Relaxed surfaces of SrBa3Ge2 (P-62m)

Miller indices refer to the conventional cell with roughly a = 8.8 Å, c = 10.3 Å. A slab's termination, or an adsorbate's site, needn't be the most stable one. Unless it was free, the lattice is the bulk crystal's, which may come from another functional.

A (0001) slab (9 Ba, 6 Ge and 3 Sr atoms), relaxed in r2SCAN with the first 9 atoms held:
18
Lattice="8.6514 0 0 -4.3257 7.4923 0 0 0 23.5869" pbc="T T F"
Sr 2.261 0 10.479
Sr -1.131 1.958 10.479
Ge 4.326 2.497 10.479
Ge 0 4.995 10.479
Sr 3.195 5.534 10.479
Ge 0 0 12.959
Ba 5.101 0 13.059
Ba 1.775 3.075 13.059
Ba -2.551 4.418 13.059
Ba 5.274 0 8.06
Ba 1.688 2.925 8.06
Ba -2.637 4.568 8.06
Ge 0 0 8.155
Ge 4.326 2.497 15.194
Ge 0 4.995 15.194
Ba 2.589 0 16.114
Ba -1.295 2.242 16.114
Ba 3.031 5.25 16.114

A (10-10) slab (18 Ba, 12 Ge and 6 Sr atoms), relaxed in r2SCAN with the first 12 atoms held:
36
Lattice="8.6514 0 0 0 10.4148 0 0 0 29.4414" pbc="T T F"
Sr 3.195 0 12.933
Ba 3.193 5.207 12.936
Ge 0 0 13.472
Ge 0 5.207 13.472
Ba 6.101 2.579 14.049
Ba 6.101 7.835 14.049
Ba 1.775 2.579 15.392
Ba 1.775 7.835 15.392
Ge 4.326 0 15.969
Ge 4.326 5.207 15.969
Sr 7.521 0 16.509
Ba 7.519 5.207 16.505
Ba 7.589 2.574 7.325
Ba 7.589 7.841 7.325
Ge 0.16 5.207 8.631
Ge 0.161 0 8.723
Ba 3.321 5.207 8.724
Sr 3.247 0 8.958
Sr 6.548 0 10.893
Ba 6.537 5.207 10.916
Ge 4.312 2.5 10.958
Ge 4.312 7.915 10.958
Ba 0.847 2.595 11.062
Ba 0.847 7.82 11.062
Ba 5.172 2.595 18.379
Ba 5.172 7.82 18.379
Sr 2.222 0 18.548
Ge 8.638 2.5 18.483
Ba 2.211 5.207 18.526
Ge 8.638 7.915 18.483
Sr 7.573 0 20.483
Ge 4.487 0 20.718
Ba 7.646 5.207 20.717
Ge 4.486 5.207 20.81
Ba 3.263 2.574 22.116
Ba 3.263 7.841 22.116

A (10-12) slab (27 Ba, 18 Ge and 9 Sr atoms), relaxed in r2SCAN with the first 21 atoms held:
54
Lattice="8.6514 0 0 0 18.2485 0 0 0 28.2647" pbc="T T F"
Ba 1.775 1.947 11.813
Sr 2.261 5.944 12.176
Ba 6.591 15.068 12.176
Ba 1.775 9.941 12.539
Ba 6.101 0.844 12.579
Sr 7.521 4.336 13.294
Ba 3.193 13.458 13.295
Ge 4.326 3.893 13.601
Ge 0 13.017 13.601
Ge 0 7.359 14.212
Ba 5.101 7.416 14.294
Ba 0.776 16.568 14.334
Ge 4.326 16.625 14.416
Ge 0 1.842 15.027
Ge 4.326 10.967 15.027
Sr 3.195 1.4 15.335
Ba 7.519 10.527 15.333
Ba 1.775 4.892 16.049
Ba 6.101 14.043 16.089
Ba 2.265 8.916 16.452
Sr 6.587 18.04 16.452
Ba 2.391 2.534 7.705
Sr 6.779 11.675 7.9
Ba 1.737 7.088 8.504
Ba 6.155 16.162 8.468
Ba 7.478 1.573 8.785
Sr 3.252 10.56 8.984
Ge 4.463 1.112 9.517
Ge 0.22 10.115 9.537
Ge 4.582 13.37 9.868
Ge 0.158 4.435 10.054
Ba 5.125 4.438 10.196
Ba 0.83 13.438 10.166
Ba 2.97 16.68 10.56
Ge 8.477 17.223 10.649
Sr 7.344 7.573 10.711
Ge 4.2 7.983 10.743
Ba 6.115 11.014 11.858
Ba 5.937 3.792 16.694
Ba 1.93 12.941 16.953
Sr 3.1 16.47 17.837
Ge 8.636 16.23 17.937
Ba 7.367 7.425 18.165
Ge 4.085 6.79 18.313
Ba 0.815 1.303 18.429
Ge 4.315 1.34 18.398
Ge 8.611 10.657 18.493
Ba 5.23 10.891 18.646
Ge 1.545 6.044 19.057
Ge 4.807 14.111 19.078
Sr 7.94 13.603 19.663
Ba 6.033 16.99 20.093
Ba 3.825 4.138 20.221
Ba 1.985 8.803 20.411

A (11-22) slab (36 Ba, 24 Ge and 12 Sr atoms), relaxed in r2SCAN with the first 36 atoms held:
72
Lattice="13.5394 0 0 0 14.9846 0 0 0 27.5255" pbc="T T F"
Ge 12.683 7.492 11.227
Ba 2.559 0 11.385
Ge 6.104 0 11.386
Sr 9.331 7.492 11.382
Ba 12.264 0 11.888
Ba 5.532 7.492 11.919
Sr 8.734 1.958 12.101
Ba 1.965 5.531 12.1
Ba 1.965 9.454 12.1
Sr 8.734 13.027 12.101
Ba 4.893 3.075 12.688
Ba 11.625 4.418 12.657
Ba 11.625 10.567 12.657
Ba 4.893 11.91 12.688
Ge 1.242 2.497 12.971
Ge 8.011 4.995 12.971
Ge 8.011 9.99 12.971
Ge 1.242 12.487 12.971
Ge 9.919 0 14.555
Sr 6.567 0 14.71
Ge 3.34 7.492 14.714
Ba 13.334 7.492 14.713
Ba 2.768 0 15.246
Ba 9.5 7.492 15.215
Ba 12.741 1.961 15.427
Sr 5.97 5.534 15.428
Sr 5.97 9.45 15.428
Ba 12.741 13.023 15.427
Ba 8.861 3.075 15.984
Ba 2.129 4.418 16.015
Ba 2.129 10.567 16.015
Ba 8.861 11.91 15.984
Ge 5.247 2.497 16.298
Ge 12.017 4.995 16.298
Ge 12.017 9.99 16.298
Ge 5.247 12.487 16.298
Ba 5.412 7.492 7.627
Sr 12.131 0 7.88
Ba 4.281 2.06 8.189
Ba 4.281 12.924 8.189
Ge 1.644 0 8.352
Sr 11.04 5.492 8.537
Ge 8.513 7.492 8.461
Sr 11.04 9.492 8.537
Ba 1.671 7.492 8.742
Ba 8.414 0 8.784
Ge 3.943 5.031 9.506
Ge 3.943 9.953 9.506
Ge 10.706 2.454 9.592
Ba 0.664 2.996 9.552
Ba 7.437 4.497 9.594
Ba 7.437 10.488 9.594
Ba 0.664 11.989 9.552
Ge 10.706 12.531 9.592
Ge 7.249 7.492 17.808
Ge 0.648 0 17.946
Sr 3.91 7.492 18.209
Ba 10.705 0 18.579
Ba 6.925 0 18.708
Sr 3.151 1.952 18.751
Ba 0.242 7.492 18.804
Sr 3.151 13.033 18.751
Ba 9.937 5.564 18.915
Ba 9.937 9.421 18.915
Ge 8.984 2.643 19.241
Ba 13.018 3.159 19.221
Ge 2.361 4.888 19.217
Ge 2.361 10.097 19.217
Ba 13.018 11.826 19.221
Ge 8.984 12.342 19.241
Ba 6.104 4.402 19.259
Ba 6.104 10.583 19.259

A (10-10) slab with N added as an adsorbate (9 Ba, 6 Ge, 1 N and 3 Sr atoms), relaxed in RPBE with the first 12 atoms held:
19
Lattice="8.8359 0 0 0 10.6192 0 0 0 22.0647" pbc="T T F"
Ba 7.626 2.617 6.132
Ba 7.626 8.002 6.132
Ge 0.122 5.31 7.348
Ge 0.144 0 7.465
Ba 3.362 5.31 7.579
Sr 3.324 0 7.774
Sr 6.721 0 9.782
Ge 4.418 2.539 9.782
Ba 0.801 2.622 9.782
Ba 6.746 5.31 9.782
Ba 0.801 7.997 9.782
Ge 4.418 8.08 9.782
Sr 3.248 0.001 11.787
Ge 0.041 0 12.047
Ba 4.036 5.311 12.1
Ge 8.618 5.309 12.328
N 6.62 5.309 12.539
Ba 7.053 2.703 13.173
Ba 7.054 7.915 13.173

A (10-10) slab with N added as an adsorbate (9 Ba, 6 Ge, 1 N and 3 Sr atoms), relaxed in RPBE with the first 12 atoms held:
19
Lattice="8.8359 0 0 0 10.6192 0 0 0 22.0647" pbc="T T F"
Ba 7.626 2.617 6.132
Ba 7.626 8.002 6.132
Ge 0.122 5.31 7.348
Ge 0.144 0 7.465
Ba 3.362 5.31 7.579
Sr 3.324 0 7.774
Sr 6.721 0 9.782
Ge 4.418 2.539 9.782
Ba 0.801 2.622 9.782
Ba 6.746 5.31 9.782
Ba 0.801 7.997 9.782
Ge 4.418 8.08 9.782
Sr 3.265 0.001 11.804
Ba 3.501 5.306 11.892
Ge 0.055 0 12.045
Ge 0.258 5.311 12.155
N 7.17 5.308 12.465
Ba 7.306 2.847 13.24
Ba 7.301 7.769 13.237

A (10-10) slab with N added as an adsorbate (9 Ba, 6 Ge, 1 N and 3 Sr atoms), relaxed in RPBE with the first 12 atoms held:
19
Lattice="8.8359 0 0 0 10.6192 0 0 0 22.0647" pbc="T T F"
Ba 7.626 2.617 6.132
Ba 7.626 8.002 6.132
Ge 0.122 5.31 7.348
Ge 0.144 0 7.465
Ba 3.362 5.31 7.579
Sr 3.324 0 7.774
Sr 6.721 0 9.782
Ge 4.418 2.539 9.782
Ba 0.801 2.622 9.782
Ba 6.746 5.31 9.782
Ba 0.801 7.997 9.782
Ge 4.418 8.08 9.782
Sr 3.459 -0.001 11.735
Ba 3.252 5.31 12.011
Ge 0.374 0 12.061
Ge 0.003 5.309 12.195
N 7.307 10.618 12.291
Ba 7.299 2.402 13.205
Ba 7.3 8.215 13.206

A (10-10) slab (9 Ba, 6 Ge and 3 Sr atoms), relaxed in RPBE with the first 12 atoms held:
18
Lattice="8.8359 0 0 0 10.6192 0 0 0 22.0647" pbc="T T F"
Ba 7.626 2.617 6.132
Ba 7.626 8.002 6.132
Ge 0.122 5.31 7.348
Ge 0.144 0 7.465
Ba 3.362 5.31 7.579
Sr 3.324 0 7.774
Sr 6.721 0 9.782
Ge 4.418 2.539 9.782
Ba 0.801 2.622 9.782
Ba 6.746 5.31 9.782
Ba 0.801 7.997 9.782
Ge 4.418 8.08 9.782
Sr 3.322 0.001 11.789
Ba 3.363 5.311 11.986
Ge 0.144 0 12.102
Ge 0.124 5.309 12.215
Ba 7.625 2.617 13.43
Ba 7.627 8.002 13.43
